Relaxed structures: RbCa2TaO5

In RbCa2TaO5, every Rb atom was replaced by Na, K or Cs. Each began in the structure of RbCa2TaO5, and the atoms and the lattice relaxed within its symmetry.

RbCa2TaO5 (Immm), relaxed in vdW-DF3-opt2 (Quantum ESPRESSO):
{"group": "Immm", "cell": {"a": 3.989, "b": 6.041, "c": 10.914}, "sites": [["Ca", "4j", 0, 0.5, 0.2234], ["O", "2d", 0, 0.5, 0], ["O", "8l", 0, 0.2208, 0.3637], ["Rb", "2a", 0, 0, 0], ["Ta", "2c", 0, 0, 0.5]]}

RbCa2TaO5 (Immm), relaxed in r2SCAN+D3(BJ)-ATM (our DFT code):
{"group": "Immm", "cell": {"a": 3.975, "b": 6.036, "c": 10.881}, "sites": [["Ca", "4j", 0, 0.5, 0.2238], ["O", "2d", 0, 0.5, 0], ["O", "8l", 0, 0.2197, 0.3641], ["Rb", "2a", 0, 0, 0], ["Ta", "2c", 0, 0, 0.5]]}

RbCa2TaO5 (Immm), relaxed in CAM-B3LYP (our DFT code):
{"group": "Immm", "cell": {"a": 3.993, "b": 6.067, "c": 10.913}, "sites": [["Ca", "4j", 0, 0.5, 0.2248], ["O", "2d", 0, 0.5, 0], ["O", "8l", 0, 0.2183, 0.3646], ["Rb", "2a", 0, 0, 0], ["Ta", "2c", 0, 0, 0.5]]}

RbCa2TaO5 (Immm), relaxed in LDA (SIESTA):
{"group": "Immm", "cell": {"a": 3.931, "b": 5.937, "c": 10.797}, "sites": [["Ca", "4j", 0, 0.5, 0.2233], ["O", "2d", 0, 0.5, 0], ["O", "8l", 0, 0.2215, 0.3636], ["Rb", "2a", 0, 0, 0], ["Ta", "2c", 0, 0, 0.5]]}

NaCa2TaO5 (Immm), unstable to distortion according to a learned potential, relaxed in PBEsol (our DFT code):
{"group": "Immm", "cell": {"a": 3.916, "b": 5.816, "c": 10.987}, "sites": [["Ca", "4j", 0, 0.5, 0.2218], ["Na", "2a", 0, 0, 0], ["O", "2d", 0, 0.5, 0], ["O", "8l", 0, 0.229, 0.366], ["Ta", "2c", 0, 0, 0.5]]}

NaCa2TaO5 (Immm), unstable to distortion according to a learned potential, relaxed in vdW-DF3-opt2 (Quantum ESPRESSO):
{"group": "Immm", "cell": {"a": 3.928, "b": 5.831, "c": 11.053}, "sites": [["Ca", "4j", 0, 0.5, 0.2217], ["Na", "2a", 0, 0, 0], ["O", "2d", 0, 0.5, 0], ["O", "8l", 0, 0.2297, 0.3661], ["Ta", "2c", 0, 0, 0.5]]}

NaCa2TaO5 (Immm), unstable to distortion according to a learned potential, relaxed in r2SCAN+D3(BJ)-ATM (our DFT code):
{"group": "Immm", "cell": {"a": 3.909, "b": 5.809, "c": 11.025}, "sites": [["Ca", "4j", 0, 0.5, 0.2219], ["Na", "2a", 0, 0, 0], ["O", "2d", 0, 0.5, 0], ["O", "8l", 0, 0.2293, 0.3667], ["Ta", "2c", 0, 0, 0.5]]}

NaCa2TaO5 (Immm), unstable to distortion according to a learned potential, relaxed in HSE06 (our DFT code):
{"group": "Immm", "cell": {"a": 3.923, "b": 5.844, "c": 11.024}, "sites": [["Ca", "4j", 0, 0.5, 0.2227], ["Na", "2a", 0, 0, 0], ["O", "2d", 0, 0.5, 0], ["O", "8l", 0, 0.2276, 0.3669], ["Ta", "2c", 0, 0, 0.5]]}

NaCa2TaO5 (Immm), unstable to distortion according to a learned potential, relaxed in CAM-B3LYP (our DFT code):
{"group": "Immm", "cell": {"a": 3.923, "b": 5.842, "c": 11.043}, "sites": [["Ca", "4j", 0, 0.5, 0.2233], ["Na", "2a", 0, 0, 0], ["O", "2d", 0, 0.5, 0], ["O", "8l", 0, 0.2275, 0.367], ["Ta", "2c", 0, 0, 0.5]]}

NaCa2TaO5 (Immm), unstable to distortion according to a learned potential, relaxed in LDA (SIESTA):
{"group": "Immm", "cell": {"a": 3.876, "b": 5.733, "c": 10.931}, "sites": [["Ca", "4j", 0, 0.5, 0.2213], ["Na", "2a", 0, 0, 0], ["O", "2d", 0, 0.5, 0], ["O", "8l", 0, 0.2302, 0.3659], ["Ta", "2c", 0, 0, 0.5]]}

KCa2TaO5 (Immm), relaxed in PBEsol (our DFT code):
{"group": "Immm", "cell": {"a": 3.949, "b": 5.926, "c": 10.922}, "sites": [["Ca", "4j", 0, 0.5, 0.2227], ["K", "2a", 0, 0, 0], ["O", "2d", 0, 0.5, 0], ["O", "8l", 0, 0.2244, 0.3648], ["Ta", "2c", 0, 0, 0.5]]}

KCa2TaO5 (Immm), relaxed in vdW-DF3-opt2 (Quantum ESPRESSO):
{"group": "Immm", "cell": {"a": 3.961, "b": 5.941, "c": 10.983}, "sites": [["Ca", "4j", 0, 0.5, 0.2226], ["K", "2a", 0, 0, 0], ["O", "2d", 0, 0.5, 0], ["O", "8l", 0, 0.225, 0.3649], ["Ta", "2c", 0, 0, 0.5]]}

KCa2TaO5 (Immm), relaxed in r2SCAN+D3(BJ)-ATM (our DFT code):
{"group": "Immm", "cell": {"a": 3.946, "b": 5.932, "c": 10.951}, "sites": [["Ca", "4j", 0, 0.5, 0.2229], ["K", "2a", 0, 0, 0], ["O", "2d", 0, 0.5, 0], ["O", "8l", 0, 0.2241, 0.3653], ["Ta", "2c", 0, 0, 0.5]]}

KCa2TaO5 (Immm), relaxed in HSE06 (our DFT code):
{"group": "Immm", "cell": {"a": 3.961, "b": 5.968, "c": 10.956}, "sites": [["Ca", "4j", 0, 0.5, 0.2236], ["K", "2a", 0, 0, 0], ["O", "2d", 0, 0.5, 0], ["O", "8l", 0, 0.2224, 0.3656], ["Ta", "2c", 0, 0, 0.5]]}

KCa2TaO5 (Immm), relaxed in CAM-B3LYP (our DFT code):
{"group": "Immm", "cell": {"a": 3.962, "b": 5.966, "c": 10.974}, "sites": [["Ca", "4j", 0, 0.5, 0.2241], ["K", "2a", 0, 0, 0], ["O", "2d", 0, 0.5, 0], ["O", "8l", 0, 0.2224, 0.3657], ["Ta", "2c", 0, 0, 0.5]]}

KCa2TaO5 (Immm), relaxed in LDA (SIESTA):
{"group": "Immm", "cell": {"a": 3.905, "b": 5.838, "c": 10.861}, "sites": [["Ca", "4j", 0, 0.5, 0.2223], ["K", "2a", 0, 0, 0], ["O", "2d", 0, 0.5, 0], ["O", "8l", 0, 0.2258, 0.3648], ["Ta", "2c", 0, 0, 0.5]]}

CsCa2TaO5 (Immm), relaxed in PBEsol (our DFT code):
{"group": "Immm", "cell": {"a": 4.016, "b": 6.171, "c": 10.756}, "sites": [["Ca", "4j", 0, 0.5, 0.2247], ["Cs", "2a", 0, 0, 0], ["O", "2d", 0, 0.5, 0], ["O", "8l", 0, 0.2143, 0.362], ["Ta", "2c", 0, 0, 0.5]]}

CsCa2TaO5 (Immm), relaxed in vdW-DF3-opt2 (Quantum ESPRESSO):
{"group": "Immm", "cell": {"a": 4.033, "b": 6.201, "c": 10.795}, "sites": [["Ca", "4j", 0, 0.5, 0.2248], ["Cs", "2a", 0, 0, 0], ["O", "2d", 0, 0.5, 0], ["O", "8l", 0, 0.2143, 0.3618], ["Ta", "2c", 0, 0, 0.5]]}

CsCa2TaO5 (Immm), relaxed in r2SCAN+D3(BJ)-ATM (our DFT code):
{"group": "Immm", "cell": {"a": 4.022, "b": 6.209, "c": 10.757}, "sites": [["Ca", "4j", 0, 0.5, 0.2253], ["Cs", "2a", 0, 0, 0], ["O", "2d", 0, 0.5, 0], ["O", "8l", 0, 0.2127, 0.3621], ["Ta", "2c", 0, 0, 0.5]]}

CsCa2TaO5 (Immm), relaxed in HSE06 (our DFT code):
{"group": "Immm", "cell": {"a": 4.033, "b": 6.219, "c": 10.799}, "sites": [["Ca", "4j", 0, 0.5, 0.2252], ["Cs", "2a", 0, 0, 0], ["O", "2d", 0, 0.5, 0], ["O", "8l", 0, 0.2122, 0.3629], ["Ta", "2c", 0, 0, 0.5]]}

CsCa2TaO5 (Immm), relaxed in CAM-B3LYP (our DFT code):
{"group": "Immm", "cell": {"a": 4.042, "b": 6.234, "c": 10.809}, "sites": [["Ca", "4j", 0, 0.5, 0.2258], ["Cs", "2a", 0, 0, 0], ["O", "2d", 0, 0.5, 0], ["O", "8l", 0, 0.2117, 0.363], ["Ta", "2c", 0, 0, 0.5]]}

CsCa2TaO5 (Immm), relaxed in LDA (SIESTA):
{"group": "Immm", "cell": {"a": 3.973, "b": 6.095, "c": 10.681}, "sites": [["Ca", "4j", 0, 0.5, 0.2248], ["Cs", "2a", 0, 0, 0], ["O", "2d", 0, 0.5, 0], ["O", "8l", 0, 0.2151, 0.3617], ["Ta", "2c", 0, 0, 0.5]]}

CsCa2TaO5 (Immm), held on the lattice of RbCa2TaO5, relaxed in r2SCAN (our DFT code):
{"group": "Immm", "cell": {"a": 3.985, "b": 6.057, "c": 10.904}, "sites": [["Ca", "4j", 0, 0.5, 0.2239], ["Cs", "2a", 0, 0, 0], ["O", "2d", 0, 0.5, 0], ["O", "8l", 0, 0.216, 0.3628], ["Ta", "2c", 0, 0, 0.5]]}

CsCa2TaO5 (Immm), held on the lattice of RbCa2TaO5, relaxed in PBEsol (our DFT code):
{"group": "Immm", "cell": {"a": 3.975, "b": 6.017, "c": 10.863}, "sites": [["Ca", "4j", 0, 0.5, 0.2235], ["Cs", "2a", 0, 0, 0], ["O", "2d", 0, 0.5, 0], ["O", "8l", 0, 0.2176, 0.3625], ["Ta", "2c", 0, 0, 0.5]]}

CsCa2TaO5 (Immm), held on the lattice of RbCa2TaO5, relaxed in vdW-DF3-opt2 (Quantum ESPRESSO):
{"group": "Immm", "cell": {"a": 3.989, "b": 6.041, "c": 10.914}, "sites": [["Ca", "4j", 0, 0.5, 0.2235], ["Cs", "2a", 0, 0, 0], ["O", "2d", 0, 0.5, 0], ["O", "8l", 0, 0.2177, 0.3623], ["Ta", "2c", 0, 0, 0.5]]}

CsCa2TaO5 (Immm), held on the lattice of RbCa2TaO5, relaxed in r2SCAN+D3(BJ)-ATM (our DFT code):
{"group": "Immm", "cell": {"a": 3.975, "b": 6.036, "c": 10.881}, "sites": [["Ca", "4j", 0, 0.5, 0.2239], ["Cs", "2a", 0, 0, 0], ["O", "2d", 0, 0.5, 0], ["O", "8l", 0, 0.2164, 0.3626], ["Ta", "2c", 0, 0, 0.5]]}

CsCa2TaO5 (Immm), held on the lattice of RbCa2TaO5, relaxed in HSE06 (our DFT code):
{"group": "Immm", "cell": {"a": 3.989, "b": 6.063, "c": 10.898}, "sites": [["Ca", "4j", 0, 0.5, 0.2242], ["Cs", "2a", 0, 0, 0], ["O", "2d", 0, 0.5, 0], ["O", "8l", 0, 0.2155, 0.3633], ["Ta", "2c", 0, 0, 0.5]]}

CsCa2TaO5 (Immm), held on the lattice of RbCa2TaO5, relaxed in CAM-B3LYP (our DFT code):
{"group": "Immm", "cell": {"a": 3.993, "b": 6.067, "c": 10.913}, "sites": [["Ca", "4j", 0, 0.5, 0.2247], ["Cs", "2a", 0, 0, 0], ["O", "2d", 0, 0.5, 0], ["O", "8l", 0, 0.2152, 0.3634], ["Ta", "2c", 0, 0, 0.5]]}

CsCa2TaO5 (Immm), held on the lattice of RbCa2TaO5, relaxed in LDA (SIESTA):
{"group": "Immm", "cell": {"a": 3.931, "b": 5.937, "c": 10.797}, "sites": [["Ca", "4j", 0, 0.5, 0.2234], ["Cs", "2a", 0, 0, 0], ["O", "2d", 0, 0.5, 0], ["O", "8l", 0, 0.2185, 0.3623], ["Ta", "2c", 0, 0, 0.5]]}
